Relaxed structures from a DFT study of Mg on Sn's site in free-standing monolayer 1T-SnSe2

They can include metastable forms and reference structures, such as a clean host or a free molecule. Learned potentials proposed many of the starting structures, and made any amorphous part.

A slab (MgSe72Sn35, charge +1, net moment 1 μB), relaxed in r2SCAN+rVV10:
108
Lattice="22.8928 0 0 -11.4464 19.8258 0 0 0 19" pbc="T T F"
Se 1.855 1.12 7.688
Se 5.776 1.081 7.734
Se 20.808 1.169 7.706
Se 9.659 1.138 7.759
Se -0.027 4.447 7.778
Se 7.647 4.428 7.836
Se 19.041 4.44 7.844
Se 3.808 4.455 7.783
Se 13.36 1.075 7.913
Se 17.118 1.076 7.895
Se 11.455 4.42 7.871
Se 15.248 4.399 7.877
Se -1.914 7.738 7.889
Se 5.726 7.748 7.913
Se 9.529 7.728 7.926
Se 13.34 7.701 7.901
Se 17.161 7.706 7.887
Se 1.901 7.753 7.896
Se -3.807 11.019 7.942
Se 15.262 10.963 7.9
Se 13.353 14.264 7.942
Se -7.602 17.537 7.904
Se 7.658 17.586 7.943
Se -0.002 11.044 7.975
Se 3.817 11.043 7.989
Se 7.632 11.043 7.99
Se 11.427 11.018 7.959
Se -5.706 14.308 7.961
Se -1.919 14.329 8.012
Se 1.9 14.322 8.018
Se 5.729 14.32 8.015
Se 9.557 14.331 8.021
Se -3.916 17.592 8.028
Se -0.026 17.598 7.992
Se 3.808 17.599 7.986
Se 11.578 17.583 8.042
Sn 3.737 0.096 9.117
Mg 22.701 0.137 9.13
Sn 7.796 0.104 9.203
Sn 1.852 3.281 9.305
Sn 5.7 3.344 9.34
Sn 20.975 3.259 9.344
Sn 19.119 0.024 9.42
Sn 9.552 3.335 9.415
Sn 17.172 3.296 9.443
Sn -0.014 6.595 9.431
Sn 3.798 6.613 9.441
Sn 15.282 0.005 9.52
Sn 13.365 3.3 9.461
Sn 7.62 6.625 9.48
Sn 11.441 6.603 9.482
Sn 15.262 6.589 9.468
Sn 19.074 6.582 9.453
Sn -1.911 9.897 9.521
Sn 1.901 9.916 9.536
Sn 9.534 9.917 9.548
Sn 13.338 9.874 9.498
Sn 17.178 9.864 9.488
Sn 15.257 13.104 9.48
Sn 13.407 16.418 9.537
Sn 0.041 19.821 9.495
Sn 5.72 9.928 9.551
Sn -3.826 13.186 9.56
Sn -0.003 13.216 9.597
Sn 3.822 13.227 9.596
Sn 7.646 13.242 9.598
Sn 11.451 13.208 9.578
Sn -5.807 16.423 9.609
Sn -1.925 16.509 9.6
Sn 1.917 16.518 9.592
Sn 5.757 16.537 9.564
Sn 9.607 16.59 9.575
Se 3.817 2.159 10.835
Se 7.565 2.123 10.912
Se 0.006 2.166 10.901
Se 11.405 2.207 11.023
Se 19.08 2.224 11.005
Se -1.897 5.45 10.988
Se 1.903 5.447 10.974
Se 5.71 5.467 11.003
Se 9.506 5.465 11.043
Se 13.338 5.487 11.047
Se 17.159 5.489 11.036
Se -2.023 18.796 11.038
Se 9.585 18.827 11.033
Se 15.252 2.222 11.06
Se -3.815 8.758 11.068
Se -0.004 8.77 11.077
Se 3.808 8.775 11.091
Se 7.624 8.789 11.105
Se 11.435 8.765 11.091
Se 15.255 8.775 11.062
Se -5.729 12.038 11.092
Se 13.352 12.037 11.1
Se -1.925 12.096 11.137
Se -7.658 15.191 11.123
Se 1.892 18.749 11.124
Se 5.764 18.761 11.085
Se 1.906 12.102 11.155
Se 5.73 12.113 11.163
Se 9.552 12.107 11.155
Se -3.856 15.425 11.165
Se -0.014 15.436 11.174
Se 3.832 15.437 11.164
Se 11.502 15.44 11.167
Se 7.668 15.458 11.156
Se -6.338 18.531 11.312
Se -8.741 18.576 11.271

A slab (MgSe72Sn35, charge +2), relaxed in HSE06:
108
Lattice="22.9362 0 0 -11.4681 19.8634 0 0 0 19" pbc="T T F"
Se 11.449 10.843 7.438
Se 5.88 1.195 7.489
Se 17.071 1.174 7.478
Se 13.342 14.28 7.496
Se 9.592 1.115 7.608
Se 13.349 1.112 7.598
Se 20.993 1.129 7.605
Se 7.646 4.435 7.647
Se 11.462 4.411 7.614
Se 15.275 4.44 7.609
Se 19.127 4.445 7.646
Se 9.528 7.683 7.625
Se 13.386 7.683 7.598
Se 17.203 7.734 7.649
Se 7.639 11.028 7.638
Se 15.284 11.016 7.596
Se -5.73 14.339 7.582
Se 5.745 14.339 7.636
Se -1.904 14.351 7.642
Se 7.664 17.64 7.587
Se -7.718 17.687 7.599
Se -3.816 17.677 7.594
Se 0.004 17.663 7.64
Se 3.822 17.663 7.619
Se 1.921 1.06 7.749
Se 0.013 4.4 7.693
Se 3.8 4.409 7.712
Se -1.899 7.733 7.677
Se 1.901 7.721 7.698
Se 5.72 7.717 7.688
Se -3.821 11.04 7.652
Se 0.002 11.041 7.68
Se 3.817 11.032 7.676
Se 1.921 14.347 7.659
Se 9.619 14.421 7.702
Se 11.426 17.725 7.85
Sn 4.029 0.187 8.931
Sn 18.983 0.158 8.901
Sn 11.433 12.942 8.878
Sn 13.38 16.385 8.971
Sn 7.7 0.023 9.148
Sn 15.261 0.029 9.132
Sn 13.398 9.864 9.128
Sn -7.603 13.207 9.13
Sn -5.711 16.557 9.119
Sn 11.479 0.009 9.196
Mg 22.838 0.146 9.193
Sn -1.9 3.296 9.238
Sn 9.565 3.318 9.193
Sn 13.375 3.316 9.177
Sn 5.747 3.378 9.223
Sn 17.188 3.375 9.16
Sn -3.813 6.627 9.224
Sn 7.631 6.613 9.24
Sn 11.466 6.597 9.183
Sn 15.294 6.621 9.201
Sn -5.715 9.92 9.206
Sn -1.904 9.929 9.242
Sn 5.706 9.916 9.237
Sn 9.509 9.854 9.172
Sn -3.806 13.242 9.198
Sn 0.005 13.242 9.233
Sn 3.816 13.235 9.229
Sn 7.623 13.21 9.206
Sn -1.899 16.551 9.194
Sn 1.911 16.552 9.208
Sn 5.72 16.55 9.168
Sn 9.462 16.643 9.249
Sn 1.869 3.276 9.308
Sn -0.007 6.611 9.265
Sn 3.798 6.616 9.268
Sn 1.9 9.926 9.257
Se 13.289 12.25 10.624
Se -7.679 15.495 10.643
Se -5.842 18.789 10.641
Se 7.642 2.194 10.74
Se 15.3 2.2 10.715
Se 19.043 2.177 10.692
Se 11.479 8.852 10.711
Se 9.631 12.141 10.68
Se -3.855 15.474 10.736
Se 5.893 18.789 10.656
Se 3.865 2.14 10.763
Se -0.044 2.208 10.843
Se 11.472 2.21 10.755
Se -1.94 5.517 10.802
Se 1.91 5.513 10.837
Se 5.744 5.521 10.829
Se 9.57 5.518 10.773
Se 13.375 5.519 10.753
Se 17.178 5.535 10.776
Se -3.839 8.844 10.795
Se -0.009 8.835 10.822
Se 3.82 8.833 10.823
Se 7.652 8.836 10.796
Se 15.262 8.869 10.757
Se 5.746 12.137 10.791
Se -5.768 12.163 10.753
Se -1.928 12.158 10.791
Se 1.915 12.155 10.806
Se 7.674 15.404 10.764
Se 0 15.465 10.78
Se 3.856 15.471 10.77
Se -1.931 18.763 10.753
Se 1.954 18.77 10.753
Se 11.697 16.102 11.14
Se 9.268 18.659 11.115
Se 11.581 18.423 11.562

A slab (MgSe72Sn35, charge +1, net moment 1 μB), relaxed in HSE06:
108
Lattice="22.9362 0 0 -11.4681 19.8634 0 0 0 19" pbc="T T F"
Se 7.353 17.856 7.691
Se 13.344 1.128 7.834
Se 17.146 1.148 7.827
Se -0.007 4.422 7.839
Se -1.906 7.74 7.841
Se 1.915 7.737 7.837
Se 0.007 11.045 7.847
Se 9.646 14.069 7.768
Se 1.916 14.353 7.835
Se 9.806 16.393 7.826
Se -0.023 17.671 7.83
Se 3.752 17.682 7.793
Se 1.906 1.096 7.873
Se 5.734 1.086 7.86
Se 9.542 1.112 7.85
Se 21.006 1.084 7.899
Se 3.815 4.406 7.864
Se 7.634 4.41 7.86
Se 11.455 4.426 7.858
Se 15.273 4.439 7.853
Se 19.116 4.418 7.865
Se 5.741 7.727 7.851
Se 9.561 7.727 7.869
Se 13.379 7.739 7.881
Se 17.192 7.745 7.866
Se -3.826 11.049 7.878
Se 7.675 11.035 7.867
Se 3.844 11.05 7.853
Se 11.503 11.05 7.935
Se 15.273 11.08 7.934
Se -5.755 14.341 7.95
Se -1.917 14.348 7.86
Se 5.775 14.36 7.876
Se -7.658 17.573 7.942
Se -3.815 17.653 7.852
Se 13.322 14.479 8.098
Sn 5.641 16.622 9.342
Sn 3.765 0.025 9.394
Sn 7.631 0.019 9.422
Sn 11.447 0.02 9.407
Sn 15.252 0.044 9.384
Sn 19.083 0.103 9.389
Sn -1.883 3.301 9.437
Sn 1.879 3.285 9.425
Sn 5.706 3.299 9.427
Sn 9.54 3.313 9.423
Sn 13.366 3.324 9.418
Sn 17.192 3.345 9.416
Sn -3.807 6.619 9.41
Sn 0.004 6.607 9.405
Sn 3.809 6.607 9.408
Sn 7.629 6.598 9.426
Sn 11.464 6.606 9.437
Sn 15.296 6.613 9.434
Sn -1.894 9.918 9.416
Sn 1.908 9.92 9.407
Sn 5.711 9.899 9.423
Sn 9.553 9.884 9.449
Sn 0.006 13.239 9.407
Sn 3.793 13.243 9.411
Sn -1.891 16.564 9.412
Sn 1.879 16.574 9.387
Sn -5.699 9.91 9.451
Sn 13.407 9.88 9.484
Sn -3.782 13.231 9.458
Sn 7.577 13.17 9.463
Sn -5.638 16.576 9.463
Mg -0.01 0.292 9.558
Sn 11.532 13.138 9.607
Sn -7.562 13.191 9.566
Sn -9.251 16.465 9.769
Sn 9.609 16.608 10.411
Se 3.829 15.468 10.948
Se -9.682 18.69 10.914
Se 5.706 18.781 10.929
Se 3.81 2.186 11.003
Se 7.634 2.215 10.99
Se 11.457 2.216 10.981
Se 15.273 2.222 10.974
Se 19.08 2.237 11.003
Se -1.927 5.546 10.973
Se 1.927 5.541 10.967
Se 5.725 5.515 10.987
Se 9.548 5.525 10.993
Se 13.372 5.525 10.996
Se 17.198 5.531 10.99
Se -3.803 8.821 10.993
Se 0.01 8.827 10.974
Se 3.82 8.833 10.979
Se 7.629 8.825 10.992
Se 11.463 8.825 11.022
Se 15.314 8.816 11.022
Se -1.878 12.13 10.994
Se 1.915 12.141 10.976
Se 5.705 12.128 11.006
Se 9.519 12.114 11.029
Se -3.766 15.449 11.015
Se 0.02 15.454 10.969
Se -5.763 18.768 10.984
Se -1.922 18.766 10.975
Se 1.901 18.772 10.955
Se 0.001 2.383 11.083
Se -5.666 12.092 11.064
Se 13.435 12.097 11.117
Se 7.505 15.387 11.073
Se 9.511 18.974 11.134
Se -7.461 15.356 11.214
Se 11.579 15.303 11.309

A slab (MgSe72Sn35), relaxed in HSE06:
108
Lattice="22.9362 0 0 -11.4681 19.8634 0 0 0 19" pbc="T T F"
Se 1.951 1.109 7.749
Se 20.989 1.11 7.743
Se 5.891 1.17 7.713
Se 17.046 1.171 7.701
Se 0.001 4.465 7.74
Se 3.833 4.436 7.82
Se 15.272 4.438 7.844
Se 19.105 4.437 7.813
Se -1.912 7.769 7.833
Se 1.913 7.768 7.833
Se 9.582 1.098 7.882
Se 13.352 1.099 7.876
Se 7.664 4.436 7.851
Se 11.467 4.413 7.866
Se 5.735 7.736 7.866
Se 9.555 7.715 7.872
Se 13.381 7.716 7.871
Se 17.202 7.738 7.865
Se 7.636 11.031 7.89
Se 11.469 10.992 7.867
Se 15.301 11.033 7.894
Se -3.829 11.071 7.895
Se -0.001 11.077 7.886
Se 3.829 11.069 7.891
Se 9.537 14.324 7.919
Se 13.403 14.325 7.925
Se -5.754 14.369 7.936
Se -1.921 14.368 7.924
Se 1.918 14.367 7.919
Se 5.754 14.367 7.926
Se 11.471 17.523 7.888
Se -3.847 17.656 7.918
Se -0.002 17.662 7.928
Se 3.845 17.656 7.907
Se -7.762 17.646 7.972
Se 7.764 17.645 7.96
Sn 3.96 0.157 9.087
Sn 18.976 0.157 9.075
Mg 0 0.055 9.23
Sn -1.862 3.286 9.315
Sn 1.862 3.286 9.319
Sn 7.666 0.008 9.431
Sn 15.271 0.008 9.42
Sn 9.559 3.317 9.43
Sn 13.379 3.317 9.425
Sn 5.731 3.356 9.383
Sn 17.206 3.357 9.373
Sn -3.806 6.632 9.393
Sn 0 6.621 9.368
Sn 3.807 6.632 9.397
Sn 7.635 6.623 9.434
Sn 11.469 6.615 9.438
Sn 15.302 6.623 9.431
Sn -5.732 9.937 9.446
Sn -1.91 9.946 9.433
Sn 1.91 9.946 9.432
Sn 5.732 9.937 9.442
Sn 9.541 9.901 9.442
Sn 13.396 9.901 9.444
Sn 11.469 13.148 9.429
Sn 11.469 0.007 9.472
Sn 7.67 13.234 9.48
Sn 15.267 13.234 9.489
Sn -3.835 13.26 9.484
Sn 0 13.256 9.477
Sn 3.836 13.26 9.476
Sn 9.699 16.498 9.539
Sn 13.238 16.498 9.547
Sn -5.783 16.566 9.5
Sn -1.924 16.558 9.488
Sn 1.924 16.558 9.482
Sn 5.784 16.567 9.486
Se 3.806 2.137 10.867
Se 19.129 2.136 10.858
Se -0.002 2.255 10.862
Se -1.917 5.511 10.911
Se 1.916 5.512 10.914
Se -5.853 18.848 10.923
Se 5.855 18.847 10.91
Se 7.619 2.218 10.963
Se 11.47 2.221 11.008
Se 15.32 2.217 10.954
Se 5.715 5.504 10.98
Se 9.551 5.508 10.995
Se 13.387 5.507 10.992
Se 17.222 5.502 10.975
Se -3.821 8.831 10.987
Se 0 8.821 10.971
Se 3.822 8.833 10.987
Se 7.629 8.798 11.008
Se 11.468 8.8 11
Se 15.307 8.796 11.008
Se -5.746 12.146 11.034
Se -1.915 12.145 11.026
Se 1.917 12.146 11.022
Se 5.746 12.148 11.027
Se 9.548 12.054 11.021
Se 13.386 12.054 11.025
Se 0.002 15.465 11.044
Se 3.848 15.477 11.042
Se -1.932 18.779 11.036
Se 1.937 18.778 11.03
Se 11.466 15.165 11.097
Se -7.699 15.48 11.061
Se -3.846 15.476 11.052
Se 7.697 15.481 11.051
Se -10.284 18.535 11.299
Se 10.278 18.536 11.294

A slab (MgSe72Sn35, charge -1, net moment 1 μB), relaxed in HSE06:
108
Lattice="22.9362 0 0 -11.4681 19.8634 0 0 0 19" pbc="T T F"
Se 1.947 1.14 7.903
Se 20.99 1.141 7.903
Se 0 4.439 7.928
Se 11.468 17.519 7.86
Se -7.632 17.646 7.934
Se 7.631 17.646 7.934
Se 5.748 1.104 7.968
Se 9.563 1.107 7.988
Se 13.374 1.107 7.988
Se 17.188 1.104 7.968
Se 7.655 4.425 7.993
Se 11.468 4.422 8.004
Se 15.281 4.425 7.993
Se 3.849 4.451 7.954
Se 19.087 4.451 7.954
Se -1.913 7.734 7.994
Se 1.913 7.734 7.994
Se 5.741 7.738 8.003
Se 9.558 7.734 8.016
Se 13.378 7.734 8.016
Se 17.195 7.738 8.003
Se -3.821 11.031 8.013
Se 0 11.031 8.01
Se 3.821 11.032 8.013
Se 7.642 11.032 8.015
Se 11.468 11.037 8.018
Se 15.294 11.032 8.015
Se -5.726 14.336 7.992
Se -1.906 14.335 7.999
Se 1.907 14.335 8
Se 5.726 14.337 7.993
Se 9.543 14.325 7.997
Se 13.394 14.324 7.996
Se -3.812 17.647 7.973
Se 3.812 17.647 7.973
Se 0 17.651 7.987
Mg 11.468 19.743 9.302
Sn 1.921 3.258 9.438
Sn 21.015 3.259 9.439
Sn 3.754 0.003 9.494
Sn 7.629 -0.001 9.533
Sn 11.468 -0.001 9.547
Sn 15.307 -0.001 9.534
Sn 19.182 0.004 9.494
Sn 5.728 3.297 9.53
Sn 17.208 3.297 9.53
Sn 0 6.595 9.536
Sn 3.828 6.609 9.543
Sn 19.108 6.61 9.543
Sn -9.595 16.616 9.504
Sn -5.756 16.571 9.529
Sn -1.918 16.557 9.548
Sn 1.918 16.557 9.549
Sn 5.756 16.571 9.53
Sn 9.595 16.616 9.505
Sn 9.554 3.307 9.557
Sn 13.382 3.307 9.557
Sn 7.646 6.621 9.568
Sn 11.468 6.624 9.574
Sn 15.29 6.621 9.568
Sn -1.911 9.926 9.571
Sn 1.911 9.926 9.571
Sn 5.739 9.935 9.573
Sn 9.559 9.945 9.581
Sn 13.377 9.945 9.581
Sn 17.197 9.935 9.573
Sn 0 13.244 9.568
Sn -7.656 13.262 9.563
Sn -3.829 13.251 9.563
Sn 3.829 13.251 9.563
Sn 7.657 13.261 9.563
Sn 11.468 13.273 9.565
Se -9.566 18.799 11.04
Se 9.566 18.8 11.04
Se 3.818 2.224 11.071
Se 7.644 2.21 11.105
Se 11.468 2.207 11.116
Se 15.292 2.211 11.106
Se 19.118 2.225 11.071
Se 0 2.382 11.124
Se -1.901 5.476 11.079
Se 1.901 5.475 11.079
Se 5.735 5.51 11.109
Se 9.557 5.514 11.127
Se 13.379 5.514 11.127
Se 17.201 5.51 11.109
Se -3.82 8.811 11.126
Se 0 8.806 11.12
Se 3.82 8.81 11.126
Se 7.645 8.826 11.136
Se 11.468 8.826 11.14
Se 15.291 8.826 11.136
Se -5.735 12.143 11.129
Se -1.913 12.138 11.127
Se 1.913 12.138 11.127
Se 5.736 12.143 11.129
Se 9.56 12.144 11.135
Se 13.376 12.144 11.135
Se -7.662 15.474 11.087
Se -3.832 15.461 11.106
Se 0 15.457 11.114
Se 3.831 15.461 11.107
Se 7.662 15.475 11.088
Se 11.468 15.468 11.105
Se -5.744 18.778 11.07
Se -1.914 18.766 11.102
Se 1.914 18.766 11.102
Se 5.744 18.778 11.071

A slab (MgSe72Sn35, charge -2), relaxed in r2SCAN+rVV10:
108
Lattice="22.8928 0 0 -11.4464 19.8258 0 0 0 19" pbc="T T F"
Se 1.937 1.118 7.912
Se 5.727 1.094 7.942
Se 9.54 1.102 7.93
Se 13.352 1.102 7.928
Se 17.167 1.096 7.94
Se 20.955 1.119 7.914
Se 0 4.413 7.897
Se 3.812 4.411 7.938
Se 7.629 4.405 7.941
Se 11.446 4.406 7.942
Se 15.264 4.406 7.939
Se 19.081 4.411 7.937
Se -1.907 7.717 7.901
Se 1.908 7.717 7.901
Se 5.727 7.713 7.928
Se 9.539 7.713 7.945
Se 13.355 7.713 7.945
Se 17.166 7.714 7.929
Se -3.818 11.016 7.908
Se 0 11.018 7.897
Se 3.819 11.015 7.908
Se 7.633 11.014 7.935
Se 11.447 11.019 7.949
Se 15.261 11.015 7.935
Se -5.719 14.318 7.914
Se -1.906 14.318 7.903
Se 1.907 14.317 7.902
Se 5.719 14.317 7.912
Se 9.534 14.318 7.947
Se 13.36 14.318 7.948
Se -7.621 17.617 7.907
Se -3.81 17.618 7.912
Se 0.001 17.623 7.91
Se 3.812 17.618 7.909
Se 7.623 17.617 7.904
Se 11.448 17.587 7.914
Mg 0.001 -0.001 9.509
Sn 3.725 0.002 9.503
Sn 7.608 -0.001 9.5
Sn 11.447 0 9.495
Sn 15.286 0.001 9.496
Sn 19.168 0.001 9.503
Sn -1.861 3.227 9.5
Sn 1.862 3.227 9.498
Sn 5.693 3.286 9.51
Sn 9.529 3.3 9.512
Sn 13.364 3.3 9.511
Sn 17.2 3.289 9.509
Sn -3.803 6.588 9.492
Sn 0.001 6.574 9.475
Sn 3.804 6.588 9.492
Sn 7.622 6.603 9.512
Sn 11.447 6.609 9.518
Sn 15.271 6.603 9.513
Sn -5.723 9.914 9.496
Sn -1.907 9.902 9.472
Sn 1.907 9.902 9.472
Sn 5.724 9.913 9.496
Sn 9.54 9.924 9.519
Sn 13.354 9.924 9.519
Sn -7.643 13.239 9.504
Sn -3.824 13.224 9.48
Sn 0.001 13.217 9.472
Sn 3.825 13.223 9.479
Sn 7.643 13.239 9.503
Sn 11.446 13.252 9.52
Sn -5.752 16.54 9.49
Sn -1.916 16.526 9.48
Sn 1.918 16.526 9.478
Sn 5.754 16.539 9.487
Sn -9.583 16.599 9.506
Sn 9.583 16.6 9.502
Se 1.914 5.511 11.05
Se 0 8.809 11.043
Se -1.907 12.113 11.046
Se 1.908 12.113 11.045
Se 0.001 15.419 11.048
Se 0.002 2.246 11.093
Se 3.827 2.209 11.098
Se 7.637 2.209 11.084
Se 11.447 2.203 11.08
Se 15.257 2.209 11.083
Se 19.068 2.212 11.098
Se -1.913 5.511 11.05
Se 5.729 5.511 11.082
Se 9.541 5.509 11.088
Se 13.352 5.508 11.088
Se 17.164 5.51 11.082
Se -3.814 8.814 11.058
Se 3.814 8.815 11.058
Se 7.629 8.811 11.083
Se 11.447 8.807 11.093
Se 15.265 8.811 11.084
Se -5.718 12.113 11.065
Se 5.719 12.112 11.064
Se 9.539 12.108 11.092
Se 13.354 12.108 11.092
Se -7.632 15.413 11.063
Se -3.814 15.42 11.054
Se 3.816 15.421 11.052
Se 7.632 15.413 11.06
Se 11.445 15.411 11.103
Se -9.502 18.706 11.097
Se -5.715 18.73 11.06
Se -1.902 18.723 11.063
Se 1.906 18.724 11.061
Se 5.717 18.731 11.057
Se 9.504 18.703 11.096

A slab (MgSe72Sn35, charge -2), relaxed in HSE06:
108
Lattice="22.9362 0 0 -11.4681 19.8634 0 0 0 19" pbc="T T F"
Se 1.948 1.128 7.925
Se 9.559 1.104 7.946
Se 13.376 1.104 7.946
Se 20.982 1.13 7.925
Se -0.001 4.426 7.921
Se -1.909 7.731 7.931
Se 1.911 7.731 7.932
Se 5.736 7.725 7.949
Se 17.201 7.725 7.946
Se -3.82 11.034 7.927
Se 0.001 11.038 7.925
Se 3.822 11.034 7.93
Se 7.644 11.031 7.942
Se 11.468 11.036 7.95
Se 15.293 11.031 7.94
Se -5.725 14.344 7.92
Se -1.906 14.344 7.92
Se 1.909 14.344 7.922
Se 5.726 14.343 7.923
Se 9.549 14.343 7.949
Se 13.388 14.343 7.948
Se 11.47 17.611 7.918
Se -7.634 17.652 7.911
Se -3.815 17.653 7.923
Se 0.001 17.657 7.927
Se 3.817 17.652 7.925
Se 7.634 17.652 7.913
Se 5.74 1.1 7.957
Se 17.195 1.1 7.957
Se 3.821 4.422 7.962
Se 7.643 4.411 7.96
Se 11.467 4.412 7.957
Se 15.292 4.412 7.957
Se 19.115 4.422 7.96
Se 9.555 7.722 7.955
Se 13.38 7.723 7.954
Mg -0.001 -0.001 9.506
Sn 3.735 0 9.5
Sn 7.623 -0.001 9.499
Sn 11.469 0 9.497
Sn 15.314 0 9.498
Sn 19.201 0 9.502
Sn -1.868 3.234 9.508
Sn 1.867 3.235 9.507
Sn 5.704 3.292 9.517
Sn 9.548 3.305 9.515
Sn 13.389 3.306 9.513
Sn 17.232 3.293 9.514
Sn -3.812 6.601 9.503
Sn 0 6.586 9.492
Sn 3.812 6.601 9.505
Sn 7.637 6.614 9.515
Sn 11.468 6.62 9.514
Sn 15.299 6.615 9.513
Sn -5.734 9.931 9.495
Sn -1.91 9.921 9.486
Sn 1.911 9.921 9.487
Sn 5.735 9.931 9.498
Sn 9.558 9.941 9.508
Sn 13.379 9.941 9.507
Sn -3.83 13.248 9.479
Sn 0.001 13.242 9.481
Sn 3.831 13.248 9.483
Sn -7.655 13.261 9.491
Sn 7.657 13.262 9.494
Sn 11.469 13.277 9.505
Sn -9.599 16.628 9.495
Sn -5.763 16.57 9.481
Sn -1.92 16.557 9.48
Sn 1.921 16.557 9.483
Sn 5.764 16.57 9.484
Sn 9.601 16.628 9.495
Se -1.92 5.524 11.049
Se 1.92 5.523 11.05
Se 0 8.828 11.045
Se -5.731 12.137 11.045
Se -1.912 12.14 11.039
Se 1.912 12.14 11.041
Se 5.733 12.137 11.048
Se -7.644 15.439 11.037
Se -3.823 15.45 11.036
Se 7.646 15.439 11.039
Se 0 15.451 11.038
Se 3.824 15.45 11.04
Se -5.726 18.763 11.041
Se -1.907 18.758 11.049
Se 1.908 18.758 11.05
Se 5.725 18.763 11.043
Se 3.834 2.211 11.089
Se 7.653 2.21 11.073
Se 11.468 2.206 11.068
Se 15.283 2.211 11.072
Se 19.1 2.213 11.089
Se 0 2.257 11.088
Se 5.744 5.52 11.076
Se 9.561 5.519 11.074
Se 13.376 5.519 11.073
Se 17.193 5.521 11.074
Se -3.825 8.833 11.052
Se 3.826 8.833 11.054
Se 7.648 8.829 11.066
Se 11.469 8.825 11.069
Se 15.29 8.829 11.064
Se 9.559 12.131 11.065
Se 13.38 12.131 11.064
Se 11.468 15.435 11.079
Se -9.512 18.731 11.081
Se 9.512 18.731 11.081

A slab (MgSe72Sn35, charge +2), relaxed in HSE06:
108
Lattice="22.9362 0 0 -11.4681 19.8634 0 0 0 19" pbc="T T F"
Se 7.519 17.575 7.638
Se 9.442 14.225 7.711
Se 5.731 1.088 7.815
Se 9.551 1.112 7.775
Se 13.368 1.121 7.76
Se 17.222 1.085 7.838
Se -0.016 4.39 7.834
Se 3.807 4.396 7.831
Se 7.633 4.411 7.789
Se 11.463 4.426 7.77
Se 15.297 4.424 7.787
Se -1.906 7.729 7.804
Se 1.905 7.722 7.8
Se 5.734 7.729 7.796
Se 9.559 7.739 7.78
Se 17.2 7.747 7.803
Se 13.377 7.76 7.789
Se 0.006 11.042 7.81
Se 3.829 11.043 7.83
Se -3.83 11.054 7.826
Se 7.662 11.061 7.813
Se -1.921 14.346 7.808
Se 1.919 14.345 7.817
Se -3.801 17.657 7.792
Se 0.013 17.665 7.771
Se 3.843 17.666 7.771
Se 1.889 1.086 7.891
Se 19.137 4.384 7.86
Se 11.472 11.137 7.867
Se 15.262 11.122 7.875
Se -5.782 14.349 7.907
Se 5.713 14.327 7.9
Se -7.65 17.584 7.912
Se 20.997 1.003 7.99
Se 9.595 16.557 8.007
Se 13.194 14.572 8.073
Sn 11.455 0.025 9.332
Sn 15.254 0.045 9.325
Sn 9.548 3.319 9.343
Sn 13.368 3.331 9.337
Sn 11.465 6.614 9.34
Sn 3.787 0.038 9.38
Sn 7.646 0.027 9.361
Sn 1.89 3.285 9.426
Sn 5.717 3.305 9.38
Sn 17.189 3.368 9.392
Sn -3.806 6.625 9.375
Sn 0.004 6.606 9.378
Sn 3.808 6.599 9.368
Sn 7.632 6.599 9.353
Sn 15.294 6.63 9.354
Sn -5.7 9.914 9.393
Sn -1.9 9.917 9.374
Sn 1.896 9.903 9.376
Sn 5.696 9.882 9.384
Sn 9.547 9.89 9.358
Sn 13.401 9.902 9.394
Sn -3.783 13.233 9.409
Sn -0.009 13.234 9.374
Sn 3.76 13.21 9.424
Sn 5.613 16.546 9.395
Sn -5.619 16.586 9.413
Sn -1.884 16.564 9.354
Sn 1.876 16.559 9.352
Sn 19.088 0.189 9.542
Sn -1.864 3.318 9.471
Sn 7.546 13.145 9.451
Mg 0.021 0.288 9.63
Sn -7.54 13.192 9.555
Sn 11.527 13.165 9.591
Sn -9.222 16.493 9.745
Sn 9.555 16.603 10.7
Se 7.657 2.221 10.928
Se 11.472 2.22 10.902
Se 15.277 2.221 10.915
Se 1.931 5.545 10.944
Se 5.742 5.522 10.935
Se 9.562 5.536 10.91
Se 13.373 5.538 10.907
Se 17.18 5.558 10.944
Se -3.813 8.828 10.948
Se -0.001 8.826 10.943
Se 3.814 8.819 10.945
Se 7.643 8.833 10.924
Se 11.463 8.848 10.926
Se 15.299 8.832 10.944
Se 0.006 15.456 10.93
Se -9.655 18.68 10.937
Se -5.74 18.77 10.943
Se -1.902 18.77 10.91
Se 1.922 18.77 10.894
Se 5.745 18.751 10.906
Se 3.835 2.193 10.986
Se -1.929 5.57 10.964
Se -5.655 12.087 11.027
Se -1.89 12.13 10.954
Se 1.887 12.124 10.964
Se 5.695 12.095 11.003
Se 9.522 12.135 10.975
Se -3.763 15.453 10.964
Se 3.778 15.462 10.971
Se 19.063 2.31 11.067
Se 0.01 2.4 11.114
Se 13.437 12.11 11.065
Se 7.43 15.34 11.148
Se -7.458 15.35 11.183
Se 9.513 19.003 11.277
Se 11.579 15.287 11.362
